Relaxed crystal structures

HgSbAs (R3m), relaxed in rev-vdW-DF2:
{"group": "R3m", "cell": {"a": 3.906, "c": 20.175}, "sites": [["Hg", "3a", 0, 0, 0], ["Sb", "3a", 0, 0, 0.4694], ["As", "3a", 0, 0, 0.2107]]}

HgBiAs (R3m), relaxed in rev-vdW-DF2:
{"group": "R3m", "cell": {"a": 4.059, "c": 19.235}, "sites": [["Hg", "3a", 0, 0, 0], ["Bi", "3a", 0, 0, 0.4701], ["As", "3a", 0, 0, 0.2173]]}

CdSbP (R3m), relaxed in rev-vdW-DF2:
{"group": "R3m", "cell": {"a": 3.785, "c": 17.064}, "sites": [["Cd", "3a", 0, 0, 0], ["Sb", "3a", 0, 0, 0.4704], ["P", "3a", 0, 0, 0.2305]]}

CdSbAs (R3m), relaxed in rev-vdW-DF2:
{"group": "R3m", "cell": {"a": 3.913, "c": 17.258}, "sites": [["Cd", "3a", 0, 0, 0], ["Sb", "3a", 0, 0, 0.4636], ["As", "3a", 0, 0, 0.2264]]}

HgSbP (R3m), relaxed in rev-vdW-DF2:
{"group": "R3m", "cell": {"a": 3.749, "c": 20.707}, "sites": [["Hg", "3a", 0, 0, 0], ["Sb", "3a", 0, 0, 0.4754], ["P", "3a", 0, 0, 0.2118]]}

ZnSbAs (R3m), relaxed in rev-vdW-DF2:
{"group": "R3m", "cell": {"a": 3.818, "c": 15.902}, "sites": [["Zn", "3a", 0, 0, 0], ["Sb", "3a", 0, 0, 0.46], ["As", "3a", 0, 0, 0.2409]]}
